Relaxed structures: amorphous Ge44As8Se24Te24

A learned potential made each cell by melting and quenching, and DFT then relaxed it at 0 K.

A cell of the glass, with its volume free (8 As, 44 Ge, 24 Se and 24 Te atoms), relaxed in r2SCAN+rVV10:
100
Lattice="14.3423 0 0 0 14.3423 0 0 0 14.3423" pbc="T T T"
As 12.834 0.15 0.003
Ge 0.023 5.446 0.219
Ge 9.245 9.678 0.34
Se 12.293 4.181 0.386
Se 2.347 10.843 0.509
As 4.408 0.031 0.559
Ge 2.061 0.861 0.726
Se 5.58 7.383 0.735
Ge 0.017 7.921 1.067
Te 1.782 3.576 1.236
Te 6.288 11.227 1.485
Ge 7.88 7.824 1.674
Ge 10.472 1.023 1.804
Te 9.028 5.51 1.769
Ge 7.203 14.265 1.771
Ge 3.741 12.275 1.919
Se 9.428 13.079 2.032
Se 8.312 2.153 2.552
Se 2.196 7.704 2.583
Se 0.764 14.16 2.575
Ge 13.773 1.991 3.107
Se 12.938 7.557 3.061
Te 4.32 1.599 3.588
Ge 1.803 5.324 3.62
Se 11.756 0.49 3.931
Te 7.25 7.994 4.243
Ge 0.51 8.43 4.162
Ge 2.731 13.949 4.16
Ge 6.361 14.29 4.247
Se 4.128 5.119 4.27
Ge 6.774 10.646 4.272
Te 0.294 10.959 4.447
Ge 10.139 8.239 4.588
Se 10.358 10.688 4.717
Ge 8.152 1.67 4.965
Se 4.543 10.495 5.241
Se 0.441 2.664 5.323
Ge 4.572 12.845 5.458
Te 11.472 4.146 5.766
Ge 10.58 1.424 5.859
Ge 1.345 0.57 5.978
Te 7.361 4.032 5.99
Ge 3.746 6.772 6.017
Te 0.86 6.778 6.188
Ge 8.455 10.63 6.236
Ge 1.212 11.538 7.003
Se 14.019 13.587 6.98
As 4.692 2.666 7.234
Te 8.469 13.212 7.166
Te 10.104 8.612 7.321
Ge 9.471 4.525 7.429
Ge 12.606 2.215 7.518
As 2.924 1.015 7.829
As 3.959 13.089 7.855
Te 13.538 9.992 8.045
Te 3.47 4.877 8.116
Se 6.648 7.43 8.127
Ge 8.882 6.672 8.587
Te 3.294 9.022 8.609
Ge 6.306 13.139 8.661
Ge 0.828 7.87 8.855
Te 0.219 3.565 9.093
Te 10.345 2.737 9.234
Ge 5.472 5.914 9.505
Ge 5.412 2.415 9.617
Te 12.094 6.575 9.645
Se 6.313 11.06 9.8
Ge 1.523 1.286 9.973
Ge 9.827 14.046 10.082
Se 6.827 0.59 10.196
Se 6.938 4.165 10.186
Se 1.565 12.192 10.27
Te 9.995 11.214 10.427
Ge 13.975 10.811 10.514
Se 12.455 14.2 10.583
As 9.807 7.141 10.836
Ge 2.609 10.082 10.89
Ge 11.694 4.322 10.97
Se 3.532 2.334 11.155
Ge 12.161 12.034 11.649
Te 4.361 6.761 11.696
Se 0.591 8.952 11.679
Ge 13.872 3.365 11.795
Ge 7.655 11.783 11.881
As 9.567 4.99 12.069
Se 0.489 5.616 12.247
Ge 11.795 1.43 12.453
Te 4.53 13.271 12.528
Se 7.688 9.301 12.654
Te 9.262 0.538 12.788
Ge 3.767 10.82 12.971
Ge 3.512 4.275 13.058
Te 0.77 14.194 13.089
Ge 6.64 5.899 13.156
Te 11.45 8.302 13.848
Ge 5.658 9.524 13.937
Ge 9.642 12.394 13.989
Ge 10.642 5.83 14.109
As 12.167 12.151 14.087
Te 5.825 3.594 14.154

A cell of the glass, with its volume free (8 As, 44 Ge, 24 Se and 24 Te atoms), relaxed in r2SCAN+rVV10:
100
Lattice="14.2205 0 0 0 14.2205 0 0 0 14.2205" pbc="T T T"
Ge 12.324 1.878 0.203
Se 6.513 5.441 0.25
Ge 8.492 8.89 0.256
Ge 11.809 8.535 0.496
Te 11.998 12.552 0.593
As 10.474 0.447 1.118
Ge 5.084 7.182 1.059
Ge 3.846 13.676 1.116
Se 10.119 7.174 1.599
Ge 5.824 0.89 1.652
Ge 1.789 5.062 1.742
Te 9.194 3.377 1.838
Te 12.758 4.014 1.768
Te 0.492 11.012 1.937
Te 1.488 0.189 2.073
Se 4.097 11.564 2.181
Ge 6.858 4.381 2.359
Ge 13.325 8.823 2.394
Te 7.664 13.464 2.44
Se 1.116 7.434 2.532
Se 7.1 9.548 2.912
As 5.226 2.727 3.221
Se 10.37 11.168 3.176
Ge 10.721 4.886 3.513
Ge 5.071 7.677 3.635
Ge 6.001 11.74 3.715
Te 3.327 5.255 4.102
Se 12.134 0.225 4.328
Ge 9.147 1.404 4.294
Te 7.134 6.067 4.276
Ge 14.141 11.558 4.427
Ge 8.93 9.77 4.463
Te 12.536 8.571 4.922
Ge 1.508 7.035 4.982
As 10.084 7.576 5.086
Se 1.64 13.148 5.103
Ge 6.742 2.078 5.181
Ge 11.574 12.157 5.236
Ge 1.531 9.691 5.375
Te 13.58 5.387 5.497
Te 0.604 2.742 5.576
Se 10.003 3.489 5.562
Te 4.131 10.359 5.923
Te 5.176 0.003 6.038
Ge 12.703 1.135 6.521
Te 9.33 13.844 6.451
Ge 7.943 10.446 6.646
Ge 7.119 12.753 7.202
Te 6.385 3.699 7.257
Te 6.627 8.26 7.338
Ge 1.104 12.634 7.353
Ge 10.642 2.367 7.637
Ge 10.311 8.098 7.558
Te 2.859 6.795 7.774
Se 0.901 10.168 7.783
As 10.136 10.541 7.772
Se 13.089 13.261 7.829
Ge 2.07 3.193 7.964
Ge 3.603 1.122 8.061
Ge 3.276 9.371 8.16
Ge 13.662 5.633 8.303
Se 12.621 7.91 8.367
Ge 8.052 2.007 8.564
As 8.468 6.887 8.702
Te 11.302 4.581 8.96
As 2.816 13.156 8.959
Se 0.344 2.068 9.308
Se 6.502 12.918 9.52
Ge 9.398 10.463 10.072
Se 10.315 0.037 10.152
Te 4.85 2.08 10.237
Ge 1.354 0.222 10.434
Ge 2.831 6.658 10.408
As 3.935 10.082 10.473
Se 8.252 3.405 10.598
Ge 8.026 8.447 10.566
Ge 8.597 12.687 10.646
As 5.132 6.1 10.867
Ge 11.29 7.432 11.041
Se 1.655 4.896 11.299
Ge 5.643 8.414 11.278
Se 2.105 8.802 11.276
Te 11.692 10.187 11.317
Ge 9.691 1.844 11.616
Ge 3.166 0.93 11.879
Te 11.99 3.013 12.071
Te 13.928 13.331 12.114
Se 8.994 7.361 12.494
Ge 3.851 4.697 12.66
Se 8.083 12.67 12.957
Se 3.893 13.152 13.01
Te 13.081 6.868 13.066
Se 2.096 2.37 13.454
Ge 8.71 0.687 13.566
Te 5.653 9.355 13.741
Ge 10.512 10.573 13.741
Se 6.636 1.897 13.843
Ge 0.338 0.807 14.034
Ge 10.949 5.191 14.159
Se 2.997 6.529 14.212

A cell of the glass, with its volume free (8 As, 44 Ge, 24 Se and 24 Te atoms), relaxed in r2SCAN+rVV10:
100
Lattice="14.2625 0 0 0 14.2625 0 0 0 14.2625" pbc="T T T"
Ge 0.635 8.487 0.051
Te 4.621 5.431 0.186
Te 8.379 4.15 0.272
Ge 13.62 4.593 0.295
As 7.64 10.449 0.362
Ge 8.327 0.495 0.51
Ge 2.502 1.571 0.45
Ge 12.024 13.364 0.68
Te 12.554 9.174 0.877
Ge 4.737 12.949 0.885
As 5.266 10.507 0.963
Ge 6.917 6.216 1.128
Te 2.004 10.339 1.28
Te 1.246 6.277 1.354
Se 4.388 2.126 1.878
Se 11.902 4.913 1.942
Te 0.523 2.333 1.973
Te 11.275 1.159 2.292
Ge 13.823 11.114 2.394
Ge 8.6 9.729 2.61
Se 7.565 13.56 2.556
Se 9.779 7.682 2.778
Ge 4.139 14.218 2.978
Ge 13.302 6.621 3.061
Ge 2.596 3.873 3.201
Te 10.803 11.349 3.174
Ge 2.374 8.766 3.546
Te 1.568 13.757 3.549
Ge 9.711 13.779 3.494
Ge 7.065 6.065 3.648
Te 8.094 3.598 3.689
Se 4.667 5.826 4.217
Se 7.143 9.599 4.415
Se 3.896 10.405 4.586
Se 0.836 5.331 4.685
Te 14.138 9.36 4.697
Ge 8.579 7.61 5.037
Ge 4.513 0.665 5.331
Ge 2.414 12.074 5.335
As 3.115 2.679 5.475
Ge 11.125 11.762 5.901
Ge 7.119 3.114 6.014
Ge 4.926 4.282 5.984
Te 12.402 2.544 6.086
Te 9.645 13.884 6.091
Se 6.631 0.832 6.352
Se 13.184 12.854 6.358
Ge 13.788 4.726 6.56
Ge 0.551 11.112 6.569
Ge 1.124 1.644 6.813
Te 12.276 6.812 6.913
Se 3.684 13.356 6.9
Te 10.108 9.76 7.122
As 8.819 3.794 7.665
Te 5.986 9.625 7.935
Te 4.924 5.842 8.112
Te 1.972 8.035 8.195
Ge 8.166 11.434 8.246
As 1.071 3.74 8.269
Ge 11.765 2.408 8.706
Ge 1.944 10.647 8.686
As 9.36 1.636 8.816
Se 8.764 7.11 8.909
Ge 13.736 7.442 9.018
Ge 7.338 5.197 9.055
Se 4.367 2.163 9.221
Te 1.087 0.01 9.611
Se 11.551 4.678 9.553
Ge 4.355 10.87 9.742
Ge 3.289 4.222 9.838
Se 12.658 9.435 9.781
Se 5.5 12.997 9.846
Ge 13.991 2.397 9.886
Ge 7.263 8.591 10.03
Se 11.512 13.189 10.055
Se 8.614 10.464 10.558
Ge 0.461 10.146 10.654
Ge 0.188 5.871 10.935
Ge 3.52 0.791 11.081
Ge 13.478 13.449 11.34
Ge 9.385 13.525 11.327
Te 9.113 2.018 11.399
As 6.888 5.294 11.448
Ge 11.328 4.124 11.914
As 5.848 7.616 11.857
Te 1.696 8.063 11.891
Ge 6.788 12.191 11.858
Ge 13.711 2.993 12.435
Ge 9.225 5.413 12.352
Se 14.228 11.541 12.517
Te 2.439 3.091 12.571
Se 12.718 6.285 12.618
Te 4.669 10.397 12.552
Te 9.841 7.842 12.951
Ge 5.953 3.493 13.083
Se 13.395 0.638 13.279
Se 9.861 12.897 13.682
Se 6.091 14.238 13.66
Ge 7.437 8.092 13.798
Se 2.598 13.519 14.087

A cell of the glass, with its volume free (8 As, 44 Ge, 24 Se and 24 Te atoms), relaxed in r2SCAN+rVV10:
100
Lattice="14.0296 0 0 0 14.0296 0 0 0 14.0296" pbc="T T T"
Ge 7.594 12.186 0.106
Te 0.796 4.597 0.691
Te 1.256 13.233 0.743
Te 0.737 8.556 0.772
Se 11.198 11.491 0.829
Ge 3.412 4.466 0.937
As 7.345 5.654 0.966
As 4.168 2.12 1.206
Se 5.416 13.038 1.243
Ge 12.332 8.208 1.577
Te 7.533 9.58 1.569
Ge 10.948 13.682 1.729
Te 3.972 9.511 1.769
Ge 8.327 2.168 2.272
Ge 0.13 2.626 2.571
Se 8.723 13.754 2.61
Ge 1.526 10.225 2.796
Ge 11.482 10.168 2.816
Se 2.508 1.717 3.027
Se 3.807 5.635 3.031
Ge 0.766 6.186 3.044
Se 12.354 6.363 3.047
Ge 6.166 5.067 3.057
Ge 5.571 11.278 3.104
Te 12.919 13.814 3.472
Te 10.455 3.033 3.628
Ge 9.206 9.335 3.611
Te 6.303 2.622 3.99
Te 9.459 6.828 4.317
Ge 12.864 11.276 4.629
Te 3.186 12.325 4.574
Ge 3.099 3.519 4.782
Te 1.828 8.42 4.843
Te 0.402 4.084 4.917
Ge 6.957 6.48 4.93
Te 5.729 8.797 5.299
Ge 10.907 0.237 5.436
Te 6.922 13.789 5.622
As 8.772 3.497 5.656
As 7.942 10.161 5.653
Se 10.778 11.698 5.947
Ge 13.636 9.125 6.161
Ge 0.542 13.43 6.168
Ge 4.478 13.589 6.51
Ge 3.109 10.405 6.609
Te 2.68 1.459 6.95
Ge 8.748 1.279 7.033
Se 6.653 5.239 7.028
Te 10.703 4.619 7.194
Se 12.601 0.495 7.331
Ge 1.851 6.184 7.42
Ge 8.651 8.554 7.436
Te 0.67 11.153 7.825
Ge 8.716 6.1 7.953
Se 13.778 7.363 7.985
Ge 11.808 12.231 8.201
Se 10.69 9.213 8.551
Te 4.605 11.947 8.561
Te 3.476 7.992 8.654
Se 7.073 1.956 8.888
As 13.945 3.144 8.952
Se 9.154 12.719 9.057
Se 7.145 9.314 9.213
Ge 3.733 1.862 9.564
Ge 1.317 5.053 9.592
Se 10.551 1.795 9.923
Ge 5.151 6.175 9.878
Ge 9.115 10.448 9.889
As 1.27 1.377 10.035
Ge 1.04 8.776 10.007
Ge 6.867 13.704 10.124
Ge 2.318 12.567 10.19
Se 3.477 4.232 10.369
Te 8.59 5.882 10.561
Ge 12.409 3.098 10.948
Se 12.786 9.643 10.906
Ge 8.373 2.72 11.037
Ge 11.171 5.323 11.05
Se 13.254 12.911 11.275
Ge 10.225 13.753 11.461
Se 2.284 10.437 11.646
Te 0.913 6.653 11.8
Ge 12.338 7.442 11.774
Se 4.05 13.729 11.902
Se 9.608 10.498 12.162
Se 7.883 0.424 12.324
As 1.006 2.296 12.286
Te 4.686 7.382 12.266
Se 6.15 10.9 12.37
Se 5.778 3.103 12.727
Ge 7.632 8.862 12.778
Ge 0.02 10.973 12.841
Ge 13.683 0.401 13.03
Ge 2.77 0.988 13.467
Ge 5.321 5.282 13.648
Te 11.005 5.077 13.746
As 10.832 7.691 13.707
Ge 4.091 11.497 13.709
Te 11.358 1.389 13.836
Ge 8.063 3.399 13.947

A cell of the glass, with its volume free (8 As, 44 Ge, 24 Se and 24 Te atoms), relaxed in r2SCAN+rVV10:
100
Lattice="14.232 0 0 0 14.232 0 0 0 14.232" pbc="T T T"
Se 8.771 1.125 0.079
Ge 12.848 11.583 0.29
Te 1.135 12.662 0.375
Se 4.733 12.5 0.453
Ge 7.434 2.972 0.59
Se 8.392 11.75 0.565
Ge 11.608 5.122 0.739
As 8.961 4.942 0.761
Ge 11.469 7.737 1.016
Ge 6.256 10.386 1.011
Te 2.417 2.199 1.098
Te 4.173 5.962 1.24
Ge 7.366 13.893 1.515
Ge 12.598 2.94 1.642
Ge 11.7 13.691 1.591
Te 13.181 9.48 1.928
Se 3.184 9.482 2.038
Se 0.432 5.607 2.061
Ge 7.468 6.355 2.269
Te 9.216 8.538 2.262
Ge 4.175 3.6 2.378
Ge 3.022 11.965 2.362
Se 6.381 2.708 2.772
Ge 0.607 3.22 2.929
Se 10.729 2.584 3.172
Se 13.46 0.032 3.397
Ge 2.382 6.399 3.484
Te 6.539 10.91 3.687
Ge 4.533 9.389 4.049
Te 8.459 13.817 4.082
Te 10.501 11.911 4.249
Se 12.224 6.797 4.288
Te 8.52 5.243 4.604
Ge 9.971 7.467 4.58
Te 3.051 3.981 4.677
Ge 12.056 1.407 4.772
As 4.737 7.024 4.792
Te 13.745 10.655 4.939
Te 4.623 14.097 5.654
Se 13.615 2.928 5.821
Ge 13.178 8.302 5.917
Se 3.165 10.189 5.85
Ge 6.721 6.392 6.18
As 9.556 9.244 6.268
Te 0.939 6.661 6.539
Ge 3.269 7.931 6.626
Se 8.463 1.675 6.661
Ge 10.66 0.659 6.775
Ge 10.616 12.454 6.803
As 0.232 13.625 6.775
Ge 2.594 0.074 7.218
As 0.348 11.24 7.405
Te 10.828 5.249 7.477
Ge 7.836 8.06 7.604
Te 5.847 4.481 7.687
As 11.5 8.733 7.751
Se 2.613 2.337 7.865
Ge 12.501 3.308 7.927
Se 8.773 11.551 8.016
Se 6.102 9.658 8.051
Ge 12.212 11.112 8.12
Ge 5.85 13.722 8.058
Ge 7.89 2.976 8.64
Ge 4.378 8.14 8.866
Ge 13.752 0.243 8.966
As 11.517 1.32 8.974
Se 3.546 12.955 9.068
Ge 8.316 13.465 9.52
Ge 1.095 1.991 9.632
Te 14.165 4.284 9.635
Te 5.73 1.767 9.695
Se 8.473 7.454 9.84
Ge 10.048 5.606 9.911
Se 13.505 7.719 9.972
Se 2.5 9.469 10.08
Ge 12.178 11.545 10.603
As 9.179 3.463 10.714
Ge 5.333 6.691 10.702
Se 14.06 13.037 10.811
Te 2.976 5.39 10.912
Te 6.471 12.071 11.016
Ge 1.414 7.451 11.051
Ge 6.959 4.575 11.434
Ge 11.838 6.606 11.372
Ge 3.664 13.977 11.372
Te 10.263 13.058 11.62
Se 2.099 1.543 11.735
Ge 6.07 0.392 12.09
Ge 3.374 9.57 12.446
Ge 13.237 10.099 12.384
Ge 8.585 11.044 12.386
Se 5.421 8.425 12.506
Se 12.644 4.888 12.801
Te 10.955 8.703 12.765
Ge 3.078 12.027 12.935
Te 8.217 6.403 13.014
Se 5.748 3.366 13.215
Te 1.416 8.072 13.61
Te 12.526 1.225 13.921
Ge 1.879 5.175 14.158

A cell of the glass, with its volume free (8 As, 44 Ge, 24 Se and 24 Te atoms), relaxed in r2SCAN+rVV10:
100
Lattice="14.1685 0 0 0 14.1685 0 0 0 14.1685" pbc="T T T"
Se 6.205 11.227 0.141
Ge 4.449 7.706 0.207
Se 9.928 9.152 0.496
As 9.676 13.256 0.581
Te 13.792 14.066 0.592
Ge 4.725 2.581 0.756
Te 13.783 4.318 0.76
Se 3.323 5.65 0.769
Ge 4.111 10.218 0.82
Ge 9.627 1.512 0.908
Ge 11.702 5.939 0.943
Se 6.647 7.203 0.994
Ge 0.679 11.766 1.031
Se 13.12 10.195 1.217
Se 6.062 0.282 1.404
Se 2.505 2.072 1.51
Te 9.433 5.055 2.015
Ge 11.626 13.577 2.035
Se 11.438 1.85 2.519
Ge 7.684 1.863 2.454
Te 6.029 3.816 2.849
Ge 3.677 11.597 2.921
Se 1.667 8.283 3.017
Te 12.347 7.252 3.138
Ge 0.591 5.921 3.341
Se 1.398 12.141 3.298
Ge 5.009 13.7 3.429
Ge 13.77 9.637 3.555
Ge 2.655 2.957 3.852
As 6.243 9.966 4.039
Se 11.257 12.492 4.142
Te 4.483 6.609 4.204
Se 9.359 8.317 4.461
Se 8.349 1.221 4.639
Ge 9.474 5.926 4.557
Te 0.298 1.815 4.757
Te 7.022 12.431 4.802
Ge 10.851 0.876 4.874
As 4.369 1.323 4.969
As 11.646 4.721 4.993
Se 4.038 10.392 5.014
Ge 2.616 8.175 5.342
Ge 13.323 11.748 5.741
As 7.639 4.733 5.757
Ge 7.467 8.76 5.824
Ge 6.225 6.673 6.092
Te 13.79 5.857 6.188
As 2.987 13.816 6.186
Ge 0.275 3.3 6.923
Ge 5.271 12.992 6.912
Te 10.767 3.312 7.062
Te 11.499 10.221 7.131
Te 12.943 13.938 7.344
Te 2.837 3.629 7.447
Te 1.474 10.53 7.75
As 7.979 10.081 7.804
Ge 8.895 4.964 7.886
Se 6.482 0.473 8.114
Ge 2.926 1.121 8.172
Te 5.369 10.547 8.173
Se 9.8 7.103 8.283
Se 9.524 13.645 8.417
Te 5.448 6.796 8.571
Ge 13.476 9.298 8.646
Ge 12.946 2.352 8.877
Ge 11.543 12.419 9.109
Ge 5.574 3.973 9.278
Ge 13.365 6.813 9.449
Ge 7.865 8.096 9.509
Se 1.702 6.804 9.601
Te 0.849 0.526 9.671
Ge 4.82 1.017 9.751
Se 7.997 4.039 9.857
Ge 8.229 12.884 10.246
Ge 1.746 10.998 10.488
Ge 6.084 11.684 10.452
Ge 9.919 1.784 10.759
Te 13.133 4.228 10.942
Se 4.25 13.04 10.979
Ge 1.877 4.247 11.06
Te 13.232 10.483 11.129
Ge 2.129 8.557 11.234
Se 11.88 0.161 11.384
Te 9.533 11.022 11.531
Se 4.852 4.374 11.603
Ge 13.137 7.898 11.823
Te 4.7 8.028 11.8
Te 7.868 0.588 12.017
Se 9.257 6.669 12.127
Te 1.86 1.573 12.209
Ge 4.769 2.001 12.197
Ge 6.932 10.116 12.283
Ge 12.815 2.246 12.824
Ge 11.521 12.554 13.092
Te 10.142 3.246 13.17
Ge 1.474 5.52 13.312
Ge 11.149 7.562 13.303
As 0.931 7.92 13.312
Ge 8.047 8.199 13.506
Se 2.477 11.478 13.683
